Relaxed structures from a DFT study of Pb at the Σ9 (221)[1-10] symmetric tilt grain boundary in fcc Al

They can include metastable forms and reference structures, such as a clean host or a free molecule. Learned potentials proposed many of the starting structures, and made any amorphous part.

A periodic cell (Al159Pb), relaxed in r2SCAN with the first 24 atoms held:
160
Lattice="5.6493 8.4739 0 -5.6493 8.4739 0 0 0 27.4656" pbc="T T T"
Al -1.412 5.202 0.599
Al 1.412 5.202 0.599
Al -1.412 13.676 0.599
Al 1.412 13.676 0.599
Al -2.824 7.484 1.236
Al 0 7.484 1.236
Al 2.824 7.484 1.236
Al 0 15.958 1.236
Al -4.237 9.915 1.793
Al -1.412 9.915 1.793
Al 1.412 9.915 1.793
Al 4.237 9.915 1.793
Al -2.824 5.678 25.673
Al 0 5.678 25.673
Al 2.824 5.678 25.673
Al 0 14.152 25.673
Al -1.412 3.247 26.23
Al 1.412 3.247 26.23
Al -1.412 11.721 26.23
Al 1.412 11.721 26.23
Al 0 0.965 26.867
Al -2.825 9.439 26.867
Al 0 9.439 26.867
Al 2.825 9.439 26.867
Al -0.003 3.748 2.502
Al -2.826 12.22 2.487
Al 0 12.224 2.503
Al 2.823 12.225 2.503
Al -1.414 6.113 3.242
Al 1.408 6.115 3.233
Al -1.412 14.588 3.233
Al 1.413 14.588 3.241
Al 0.002 0.025 3.83
Al -2.826 8.495 3.837
Al -0.005 8.5 3.83
Al 2.822 8.503 3.833
Al -1.416 2.363 4.513
Al 1.411 2.358 4.504
Al -1.417 10.832 4.503
Al 1.408 10.838 4.512
Al -2.828 4.705 5.199
Al -0.004 4.706 5.196
Al 2.821 4.693 5.156
Al -0.003 13.181 5.195
Al 1.401 7.095 5.83
Al 4.236 7.095 5.829
Al -4.244 7.085 5.856
Al -1.419 7.086 5.858
Al 0.004 0.977 6.491
Al -2.834 9.44 6.506
Al -0.02 9.452 6.491
Al 2.817 9.451 6.498
Al -1.424 3.316 7.2
Al 1.4 3.308 7.18
Al -1.417 11.78 7.18
Al 1.405 11.79 7.201
Al 2.816 5.633 7.736
Al -2.834 5.668 7.86
Al -0.004 5.671 7.863
Al -0.016 14.146 7.863
Al 1.35 8.089 8.443
Al 4.275 8.089 8.443
Al -4.236 8.054 8.511
Al -1.438 8.056 8.513
Al -0.022 1.909 9.186
Al -2.836 10.395 9.178
Al -0.003 10.383 9.187
Al 2.812 10.377 9.209
Al 1.338 4.18 9.864
Al -1.442 4.255 9.886
Al -1.367 12.652 9.862
Al 1.41 12.728 9.886
Al -0.123 6.648 10.495
Pb 2.809 6.606 10.514
Al -2.841 6.65 10.486
Al 0.09 15.125 10.497
Al -4.232 9.059 11.223
Al -1.444 9.056 11.223
Al 1.352 9.125 11.293
Al 4.269 9.125 11.294
Al 0.006 2.911 11.94
Al -2.838 11.404 11.92
Al -0.034 11.386 11.94
Al 2.81 11.382 11.937
Al -1.438 5.281 12.549
Al 1.405 13.754 12.548
Al 1.357 5.261 12.79
Al -1.391 13.737 12.796
Al -2.843 7.561 13.117
Al -0.027 7.573 13.114
Al -0.009 16.048 13.114
Al 2.806 7.629 13.224
Al -1.413 3.231 14.334
Al 1.4 11.704 14.334
Al 1.415 3.136 14.363
Al -1.425 11.608 14.365
Al -0.024 0.929 15.036
Al 0.012 9.403 15.036
Al -2.832 9.372 15.052
Al 2.819 9.457 15.081
Al -4.25 6.966 15.507
Al -1.42 6.966 15.506
Al 1.397 6.978 15.537
Al 4.231 6.978 15.534
Al -2.832 4.68 16.247
Al 0.002 4.676 16.239
Al 2.817 4.67 16.236
Al -0.017 13.149 16.239
Al -1.413 2.336 17.019
Al 1.405 2.317 17.019
Al -1.421 10.79 17.02
Al 1.397 10.81 17.02
Al -2.832 8.4 17.609
Al -0.007 8.408 17.604
Al 2.818 8.413 17.618
Al -0.007 16.882 17.603
Al -1.415 6.079 18.263
Al 1.408 6.079 18.267
Al -1.421 14.552 18.266
Al 1.403 14.554 18.263
Al -0.004 3.75 18.955
Al -2.832 12.22 18.951
Al -0.01 12.224 18.954
Al 2.817 12.225 18.953
Al -4.242 9.843 19.625
Al -1.419 9.843 19.625
Al 1.405 9.846 19.623
Al 4.232 9.847 19.622
Al -2.829 7.494 20.279
Al -0.003 7.496 20.278
Al 2.82 7.496 20.279
Al -0.005 15.969 20.277
Al -1.416 5.155 20.947
Al 1.409 5.154 20.948
Al -1.418 13.629 20.949
Al 1.407 13.629 20.947
Al -0.002 2.807 21.61
Al -2.827 11.28 21.609
Al -0.003 11.281 21.609
Al 2.823 11.281 21.607
Al -4.238 8.908 22.279
Al -1.412 8.908 22.279
Al 1.412 8.908 22.278
Al 4.235 8.908 22.278
Al -2.828 6.57 22.949
Al -0.002 6.57 22.949
Al -0.003 15.043 22.949
Al 2.822 6.569 22.952
Al -1.414 4.238 23.629
Al 1.411 4.238 23.629
Al -1.413 12.712 23.629
Al 1.412 12.713 23.628
Al 0 1.863 24.227
Al -2.824 10.337 24.225
Al 0.002 10.337 24.226
Al 2.825 10.338 24.226
Al -4.238 7.977 24.964
Al -1.413 7.977 24.963
Al 1.411 7.977 24.964
Al 4.236 7.977 24.966

A slab (Al160Pb), relaxed in r2SCAN with the first 24 atoms held:
161
Lattice="5.6493 8.4739 0 -5.6493 8.4739 0 0 0 38.99" pbc="T T F"
Al -2.827 5.669 17.709
Al -0.002 5.669 17.709
Al 2.822 5.669 17.709
Al -0.002 14.143 17.709
Al -1.415 3.232 18.261
Al 1.41 3.232 18.261
Al -1.415 11.706 18.261
Al 1.41 11.706 18.261
Al -0.002 0.945 18.905
Al -2.827 9.419 18.905
Al -0.002 9.419 18.905
Al 2.822 9.419 18.905
Al -1.415 5.182 20.089
Al 1.41 5.182 20.089
Al -1.415 13.656 20.089
Al 1.41 13.656 20.089
Al -2.827 7.469 20.733
Al -0.002 7.469 20.733
Al 2.822 7.469 20.733
Al -0.002 15.943 20.733
Al -4.239 9.906 21.285
Al -1.415 9.906 21.285
Al 1.41 9.906 21.285
Al 4.234 9.906 21.285
Al -1.432 3.166 6.33
Al 1.392 3.166 6.329
Al -1.434 11.64 6.33
Al 1.391 11.639 6.329
Al -0.02 0.865 6.955
Al -2.846 9.339 6.954
Al -0.023 9.338 6.954
Al 2.803 9.338 6.955
Al -4.254 7.046 7.578
Al -1.43 7.046 7.578
Al 1.395 7.047 7.581
Al 4.22 7.046 7.579
Al -2.84 4.736 8.173
Al -0.016 4.737 8.174
Al 2.809 4.736 8.173
Al -0.016 13.209 8.175
Al -1.43 2.357 8.958
Al 1.394 2.358 8.957
Al -1.431 10.831 8.957
Al 1.393 10.831 8.957
Al -2.838 8.474 9.61
Al -0.014 8.476 9.612
Al 2.812 8.475 9.612
Al 5.637 8.474 9.61
Al -1.424 6.114 10.248
Al 1.402 6.115 10.248
Al -1.422 14.589 10.246
Al 1.402 14.589 10.247
Al -0.012 3.775 10.91
Al -2.836 12.248 10.91
Al -0.011 12.247 10.91
Al 2.814 12.248 10.911
Al -4.251 9.881 11.626
Al -1.427 9.883 11.627
Al 1.398 9.884 11.628
Al 4.224 9.882 11.628
Al -2.834 7.515 12.273
Al -0.009 7.516 12.273
Al 2.817 7.516 12.273
Al -0.009 15.989 12.273
Al -1.42 5.165 12.945
Al 1.404 5.165 12.945
Al -1.42 13.64 12.944
Al 1.404 13.638 12.943
Al -0.004 2.831 13.628
Al -2.828 11.306 13.627
Al -0.004 11.307 13.628
Al 2.821 11.306 13.629
Al -4.24 8.922 14.278
Al -1.416 8.923 14.278
Al 1.41 8.923 14.279
Al 4.235 8.923 14.28
Al -2.828 6.583 14.954
Al -0.004 6.584 14.955
Al 2.821 6.584 14.956
Al -0.004 15.057 14.953
Al -1.415 12.722 15.649
Al 1.408 12.723 15.649
Al -1.417 4.249 15.65
Al 1.409 4.248 15.65
Al -0.004 1.864 16.248
Al -2.828 10.337 16.247
Al -0.004 10.339 16.248
Al 2.821 10.339 16.248
Al -4.238 7.971 16.985
Al -1.414 7.97 16.983
Al 1.411 7.97 16.985
Al 4.235 7.97 16.985
Al -0.004 3.732 22.01
Al -2.825 12.205 22.009
Al -0.001 12.21 22.01
Al 2.822 12.209 22.01
Al 1.408 6.103 22.747
Al 1.409 14.576 22.748
Al -1.415 6.104 22.751
Al -1.417 14.578 22.753
Al -0.006 0.012 23.347
Al -2.827 8.487 23.347
Al -0.003 8.489 23.343
Al 2.819 8.488 23.343
Al -1.42 2.347 24.036
Al 1.409 2.348 24.035
Al -1.413 10.82 24.035
Al 1.409 10.825 24.043
Al -2.828 4.689 24.722
Al -0.003 4.686 24.714
Al 2.821 4.686 24.713
Al -0.004 13.162 24.72
Al -4.24 7.071 25.369
Al -1.417 7.07 25.371
Al 1.409 7.069 25.369
Al 4.235 7.071 25.372
Al -0.009 0.94 26.045
Al -2.831 9.412 26.045
Al -0.01 9.406 26.049
Al 2.819 9.407 26.049
Al -1.418 3.279 26.718
Al 1.404 3.274 26.73
Al -1.425 11.755 26.717
Al 1.403 11.764 26.726
Al -2.836 5.646 27.379
Al -0.011 5.641 27.365
Al 2.813 5.641 27.364
Al -0.014 14.12 27.378
Al -4.247 8.005 28.059
Al -1.422 8.013 28.075
Al 1.401 8.005 28.065
Al 4.225 8.013 28.075
Al -0.003 10.366 28.737
Al 2.807 10.366 28.734
Al -0.008 1.881 28.769
Al -2.837 10.354 28.77
Al -1.429 4.238 29.38
Al 1.4 4.206 29.409
Al -1.42 12.715 29.385
Al 1.398 12.748 29.409
Al -0.006 6.582 30.016
Al 2.798 6.581 30.019
Al -2.834 6.616 30.058
Al -0.024 15.09 30.062
Al -4.249 8.936 30.768
Al -1.383 8.973 30.777
Al 1.398 8.989 30.787
Al 4.182 8.97 30.775
Al 0 11.313 31.424
Al 2.793 11.313 31.422
Al -0.053 2.791 31.463
Al -2.8 11.265 31.465
Al -1.419 5.111 32.045
Al 1.394 5.091 32.026
Al -1.443 13.586 32.048
Al 1.395 13.655 32.084
Al 0.015 7.41 32.633
Al 2.771 7.41 32.635
Al -2.749 7.444 32.701
Al -0.11 15.917 32.704
Pb -4.253 9.754 33.687

A slab (Al159Pb), relaxed in r2SCAN with the first 24 atoms held:
160
Lattice="5.6493 8.4739 0 -5.6493 8.4739 0 0 0 38.99" pbc="T T F"
Al -2.827 5.669 17.709
Al -0.002 5.669 17.709
Al 2.822 5.669 17.709
Al -0.002 14.143 17.709
Al -1.415 3.232 18.261
Al 1.41 3.232 18.261
Al -1.415 11.706 18.261
Al 1.41 11.706 18.261
Al -0.002 0.945 18.905
Al -2.827 9.419 18.905
Al -0.002 9.419 18.905
Al 2.822 9.419 18.905
Al -1.415 5.182 20.089
Al 1.41 5.182 20.089
Al -1.415 13.656 20.089
Al 1.41 13.656 20.089
Al -2.827 7.469 20.733
Al -0.002 7.469 20.733
Al 2.822 7.469 20.733
Al -0.002 15.943 20.733
Al -4.239 9.906 21.285
Al -1.415 9.906 21.285
Al 1.41 9.906 21.285
Al 4.234 9.906 21.285
Al -1.432 3.164 6.329
Al 1.393 3.164 6.327
Al -1.432 11.637 6.327
Al 1.393 11.639 6.329
Al -2.845 9.335 6.95
Al -0.02 0.862 6.952
Al -0.021 9.336 6.952
Al 2.805 9.335 6.953
Al -4.254 7.045 7.578
Al -1.429 7.045 7.579
Al 1.396 7.045 7.575
Al 4.22 7.044 7.575
Al -2.84 4.734 8.173
Al -0.015 4.734 8.172
Al 2.81 4.734 8.172
Al -0.016 13.208 8.172
Al -1.43 2.355 8.957
Al 1.395 2.355 8.954
Al -1.431 10.828 8.955
Al 1.394 10.829 8.957
Al -2.838 8.474 9.61
Al -0.013 8.474 9.609
Al 2.811 8.472 9.608
Al 5.636 8.474 9.609
Al -1.422 6.113 10.247
Al 1.402 6.114 10.246
Al -1.424 14.588 10.246
Al 1.401 14.587 10.247
Al -0.011 3.772 10.908
Al -2.836 12.246 10.908
Al -0.012 12.247 10.909
Al 2.813 12.247 10.908
Al -4.25 9.882 11.626
Al -1.426 9.882 11.626
Al 1.399 9.881 11.626
Al 4.223 9.88 11.626
Al -2.833 7.515 12.273
Al -0.008 7.516 12.272
Al 2.815 7.516 12.272
Al -0.01 15.989 12.273
Al -1.421 5.165 12.944
Al 1.404 5.163 12.942
Al -1.422 13.638 12.942
Al 1.404 13.639 12.943
Al -0.004 2.831 13.626
Al -2.829 11.305 13.627
Al -0.005 11.305 13.626
Al 2.82 11.305 13.626
Al -4.24 8.922 14.276
Al -1.415 8.922 14.277
Al 1.41 8.922 14.279
Al 4.233 8.922 14.279
Al -2.828 6.584 14.954
Al -0.003 6.583 14.952
Al 2.821 6.583 14.951
Al -0.004 15.057 14.951
Al -1.416 4.249 15.649
Al 1.409 4.248 15.649
Al -1.416 12.723 15.649
Al 1.407 12.723 15.648
Al -0.004 1.863 16.246
Al -2.829 10.338 16.246
Al -0.005 10.338 16.247
Al 2.821 10.338 16.248
Al -4.239 7.97 16.982
Al -1.414 7.97 16.984
Al 1.411 7.969 16.984
Al 4.235 7.969 16.983
Al -0.001 3.733 22.009
Al -2.827 12.21 22.012
Al -0.002 12.208 22.01
Al 2.822 12.203 22.005
Al -1.418 6.099 22.745
Al 1.409 6.103 22.749
Al -1.416 14.577 22.749
Al 1.41 14.574 22.745
Al -0.002 0.01 23.345
Al -2.829 8.483 23.341
Al -0.004 8.484 23.345
Al 2.822 8.485 23.346
Al -1.416 2.345 24.036
Al 1.41 2.344 24.041
Al -1.415 10.818 24.039
Al 1.411 10.819 24.034
Al -2.826 4.686 24.713
Al -0.002 4.684 24.712
Al 2.823 4.687 24.721
Al -0.002 13.158 24.712
Al -4.241 7.069 25.364
Al -1.412 7.069 25.365
Al 1.409 7.069 25.373
Al 4.235 7.069 25.373
Al -0.009 0.93 26.048
Al -2.831 9.404 26.043
Al -0.003 9.404 26.047
Al 2.817 9.405 26.044
Al -1.42 3.276 26.719
Al 1.405 3.283 26.721
Al -1.418 11.756 26.72
Al 1.404 11.751 26.717
Al -2.835 5.64 27.352
Al -0.004 5.645 27.368
Al 2.813 5.655 27.394
Al -0.017 14.119 27.368
Al -4.247 8.005 28.068
Al -1.42 8.005 28.069
Al 1.41 8.013 28.095
Al 4.222 8.014 28.092
Al -0.008 1.877 28.738
Al -2.833 10.359 28.726
Al -0.007 10.35 28.739
Al 2.817 10.339 28.759
Al -1.418 4.224 29.369
Al 1.41 4.244 29.389
Al -1.431 12.719 29.389
Al 1.401 12.699 29.368
Al -2.837 6.579 30.005
Al -0.019 6.584 30.026
Al -0.008 15.06 30.023
Al 2.81 6.615 30.112
Al -4.231 8.98 30.773
Al -1.439 8.978 30.777
Al 4.243 8.95 30.849
Al 1.386 8.949 30.854
Al -0.005 2.801 31.408
Al -2.836 11.299 31.412
Al -0.02 11.273 31.408
Al 2.812 11.25 31.409
Al -1.445 5.064 32.008
Al 1.414 13.542 32.003
Al 1.374 5.117 32.056
Al -1.405 13.592 32.054
Al -2.839 7.387 32.618
Al -0.154 7.389 32.638
Al 0.125 15.871 32.634
Pb 2.809 7.532 33.302

A slab (Al159Pb), relaxed in r2SCAN with the first 24 atoms held:
160
Lattice="5.6493 8.4739 0 -5.6493 8.4739 0 0 0 38.99" pbc="T T F"
Al -2.827 5.669 17.709
Al -0.002 5.669 17.709
Al 2.822 5.669 17.709
Al -0.002 14.143 17.709
Al -1.415 3.232 18.261
Al 1.41 3.232 18.261
Al -1.415 11.706 18.261
Al 1.41 11.706 18.261
Al -0.002 0.945 18.905
Al -2.827 9.419 18.905
Al -0.002 9.419 18.905
Al 2.822 9.419 18.905
Al -1.415 5.182 20.089
Al 1.41 5.182 20.089
Al -1.415 13.656 20.089
Al 1.41 13.656 20.089
Al -2.827 7.469 20.733
Al -0.002 7.469 20.733
Al 2.822 7.469 20.733
Al -0.002 15.943 20.733
Al -4.239 9.906 21.285
Al -1.415 9.906 21.285
Al 1.41 9.906 21.285
Al 4.234 9.906 21.285
Pb -0.015 13.994 5.307
Al -1.52 11.681 6.292
Al 1.488 11.683 6.293
Al -1.397 3.175 6.362
Al 1.359 3.175 6.361
Al -2.854 9.351 6.948
Al -0.016 9.419 6.909
Al -0.018 0.856 6.968
Al 2.818 9.35 6.951
Al -4.211 7.029 7.529
Al 4.184 7.029 7.531
Al -1.411 7.077 7.568
Al 1.381 7.077 7.571
Al -2.795 4.737 8.218
Al 2.77 4.735 8.219
Al -0.014 4.753 8.209
Al -0.011 13.175 8.227
Al -1.435 10.854 8.932
Al 1.404 10.854 8.936
Al -1.418 2.346 8.979
Al 1.387 2.345 8.977
Al -2.83 8.479 9.61
Al -0.013 8.513 9.585
Al 2.809 8.477 9.614
Al -0.011 16.918 9.586
Al -1.42 14.593 10.225
Al 1.401 14.592 10.224
Al -1.415 6.13 10.257
Al 1.396 6.13 10.26
Al -0.01 3.769 10.929
Al -0.009 12.242 10.935
Al 2.816 12.249 10.919
Al -2.835 12.251 10.92
Al -4.246 9.878 11.63
Al -1.425 9.884 11.616
Al 1.402 9.884 11.615
Al 4.227 9.878 11.63
Al -2.836 7.519 12.278
Al -0.008 7.527 12.268
Al 2.821 7.516 12.276
Al -0.007 15.986 12.264
Al -1.422 5.169 12.945
Al 1.408 5.17 12.945
Al 1.408 13.649 12.948
Al -1.42 13.65 12.95
Al -0.001 2.832 13.626
Al -2.826 11.308 13.624
Al -0.001 11.308 13.626
Al 2.821 11.308 13.624
Al -4.239 8.923 14.28
Al -1.414 8.925 14.275
Al 1.41 8.926 14.272
Al 4.235 8.923 14.28
Al -2.825 6.583 14.959
Al -0.002 6.588 14.951
Al 2.819 6.584 14.957
Al -0.002 15.059 14.959
Al -1.416 12.723 15.648
Al 1.411 12.723 15.647
Al 1.408 4.25 15.652
Al -1.415 4.25 15.652
Al -0.004 1.865 16.247
Al -2.829 10.341 16.242
Al -0.002 10.339 16.247
Al 2.823 10.341 16.242
Al -4.237 7.968 16.984
Al -1.412 7.973 16.983
Al 1.411 7.973 16.982
Al 4.235 7.968 16.982
Al -0.002 3.735 22.007
Al -2.828 12.206 22.007
Al -0.003 12.209 22.006
Al 2.823 12.208 22.01
Al -1.418 6.101 22.745
Al -1.418 14.571 22.747
Al 1.409 6.101 22.75
Al 1.405 14.574 22.75
Al -0.003 0.009 23.347
Al -2.83 8.484 23.346
Al -0.003 8.486 23.342
Al 2.818 8.486 23.347
Al -1.415 2.343 24.041
Al 1.41 2.346 24.035
Al -1.415 10.82 24.044
Al 1.41 10.819 24.033
Al -2.828 4.684 24.712
Al -0.004 4.685 24.713
Al 2.824 4.684 24.718
Al -0.004 13.157 24.718
Al -4.241 7.07 25.369
Al -1.419 7.07 25.36
Al 1.406 7.071 25.372
Al 4.23 7.069 25.364
Al -2.828 9.406 26.049
Al -0.003 0.922 26.055
Al -0.01 9.405 26.052
Al 2.811 9.397 26.057
Al -1.42 3.275 26.713
Al 1.407 3.274 26.715
Al 1.401 11.748 26.713
Al -1.42 11.757 26.743
Al -2.838 5.648 27.362
Al -0.01 5.647 27.36
Al 2.813 5.641 27.356
Al -0.009 14.118 27.359
Al -4.251 8.008 28.105
Al -1.421 8.007 28.074
Al 1.409 8.009 28.11
Al 4.232 8.01 28.073
Al -0.009 1.876 28.736
Al -2.835 10.348 28.746
Al 2.818 10.35 28.738
Al -0.002 10.351 28.747
Al -1.422 4.239 29.356
Al 1.405 4.234 29.36
Al -1.42 12.72 29.409
Al 1.404 12.706 29.362
Al -2.84 6.589 30.029
Al -0.015 6.589 30.03
Al 2.826 6.564 30.039
Al -0.031 15.037 30.04
Al -1.423 8.947 30.789
Al 4.227 8.967 30.793
Al -4.251 8.975 30.856
Al 1.408 8.974 30.853
Al -0.017 2.819 31.388
Al -2.817 11.307 31.398
Al -0.023 11.306 31.39
Al 2.818 11.295 31.39
Al -1.423 5.104 32.005
Al 1.41 5.113 32
Al 1.393 13.588 31.999
Al 2.824 7.347 32.63
Al -0.025 15.826 32.628
Al -2.824 7.416 32.662
Al -0.026 7.416 32.664

A slab (Al159Pb), relaxed in r2SCAN with the first 24 atoms held:
160
Lattice="5.6493 8.4739 0 -5.6493 8.4739 0 0 0 38.99" pbc="T T F"
Al -2.827 5.669 17.709
Al -0.002 5.669 17.709
Al 2.822 5.669 17.709
Al -0.002 14.143 17.709
Al -1.415 3.232 18.261
Al 1.41 3.232 18.261
Al -1.415 11.706 18.261
Al 1.41 11.706 18.261
Al -0.002 0.945 18.905
Al -2.827 9.419 18.905
Al -0.002 9.419 18.905
Al 2.822 9.419 18.905
Al -1.415 5.182 20.089
Al 1.41 5.182 20.089
Al -1.415 13.656 20.089
Al 1.41 13.656 20.089
Al -2.827 7.469 20.733
Al -0.002 7.469 20.733
Al 2.822 7.469 20.733
Al -0.002 15.943 20.733
Al -4.239 9.906 21.285
Al -1.415 9.906 21.285
Al 1.41 9.906 21.285
Al 4.234 9.906 21.285
Al -1.431 3.166 6.329
Al 1.393 3.166 6.332
Al -1.43 11.639 6.332
Al 1.393 11.639 6.33
Al -0.02 0.863 6.953
Al -2.844 9.337 6.952
Al -0.019 9.337 6.952
Al 2.805 9.337 6.953
Al -4.253 7.047 7.579
Al -1.427 7.046 7.579
Al 1.397 7.046 7.578
Al 4.222 7.046 7.578
Al -2.838 4.735 8.175
Al -0.014 4.735 8.175
Al 2.811 4.736 8.175
Al -0.014 13.21 8.176
Al -1.43 2.357 8.957
Al 1.396 2.356 8.958
Al -1.428 10.829 8.957
Al 1.396 10.829 8.957
Al -2.836 8.475 9.611
Al -0.012 8.475 9.611
Al 2.813 8.474 9.61
Al 5.637 8.474 9.61
Al -1.422 6.115 10.247
Al 1.403 6.115 10.247
Al -1.422 14.59 10.248
Al 1.403 14.589 10.248
Al -0.011 3.773 10.908
Al -2.835 12.247 10.909
Al -0.01 12.247 10.909
Al 2.814 12.247 10.909
Al -4.249 9.883 11.627
Al -1.425 9.883 11.627
Al 1.399 9.882 11.627
Al 4.224 9.883 11.626
Al -2.833 7.516 12.273
Al -0.008 7.516 12.273
Al 2.817 7.516 12.273
Al -0.008 15.99 12.273
Al -1.421 5.165 12.942
Al 1.405 5.164 12.942
Al -1.42 13.638 12.944
Al 1.405 13.639 12.943
Al -0.003 2.832 13.628
Al -2.828 11.306 13.629
Al -0.003 11.306 13.628
Al 2.821 11.306 13.628
Al -4.239 8.922 14.279
Al -1.414 8.922 14.278
Al 1.411 8.923 14.278
Al 4.235 8.923 14.279
Al -2.827 6.583 14.954
Al -0.003 6.583 14.954
Al 2.821 6.584 14.953
Al -0.003 15.059 14.952
Al 1.409 12.722 15.65
Al -1.416 4.246 15.65
Al 1.408 4.247 15.65
Al -1.415 12.722 15.65
Al -0.004 1.863 16.247
Al -2.829 10.338 16.246
Al -0.003 10.338 16.246
Al 2.822 10.338 16.246
Al -4.239 7.971 16.984
Al -1.414 7.97 16.984
Al 1.411 7.972 16.985
Al 4.236 7.969 16.985
Al -0.003 3.735 22.009
Al -2.827 12.206 22.005
Al -0.003 12.207 22.006
Al 2.821 12.209 22.008
Al -1.419 6.102 22.746
Al 1.403 14.577 22.75
Al 1.409 6.102 22.751
Al -1.418 14.575 22.751
Al -0.004 0.013 23.348
Al -2.83 8.486 23.342
Al -0.002 8.487 23.34
Al 2.819 8.488 23.347
Al -1.417 2.345 24.043
Al 1.408 2.346 24.041
Al -1.416 10.822 24.04
Al 1.407 10.822 24.038
Al -2.83 4.685 24.713
Al -0.005 4.686 24.713
Al 2.821 4.683 24.717
Al -0.005 13.157 24.716
Al -4.242 7.074 25.37
Al -1.418 7.069 25.362
Al 1.405 7.073 25.372
Al 4.23 7.073 25.366
Al -2.833 9.408 26.045
Al -0.008 9.407 26.046
Al -0.008 0.929 26.057
Al 2.812 9.403 26.055
Al -1.424 3.282 26.719
Al 1.401 3.281 26.723
Al -1.422 11.763 26.74
Al 1.402 11.757 26.721
Al -2.84 5.647 27.361
Al -0.013 5.646 27.36
Al 2.809 5.647 27.355
Al -0.013 14.123 27.356
Al -4.254 8.006 28.093
Al -1.425 8.005 28.073
Al 1.404 8.008 28.097
Al 4.225 8.025 28.08
Al -0.012 1.881 28.748
Al -2.836 10.348 28.732
Al -0.008 10.349 28.733
Al 2.813 10.355 28.748
Al -1.426 4.24 29.379
Al 1.406 4.241 29.38
Al -1.426 12.727 29.405
Al 1.392 12.714 29.38
Al -2.838 6.599 30.023
Al -0.022 6.598 30.024
Al 2.814 6.582 30.035
Al -0.031 15.052 30.037
Al -4.247 8.984 30.824
Al -1.427 8.966 30.79
Al 1.395 8.982 30.822
Al 4.221 8.962 30.835
Al -0.019 2.815 31.409
Al -2.834 11.295 31.392
Al -0.021 11.297 31.386
Al 2.811 11.291 31.412
Al -1.43 5.11 32.027
Al 1.393 5.118 32.02
Al 1.395 13.592 32.017
Al 2.801 7.377 32.638
Al -0.012 15.856 32.64
Al -2.832 7.421 32.653
Al -0.029 7.42 32.654
Pb -1.426 13.15 33.385
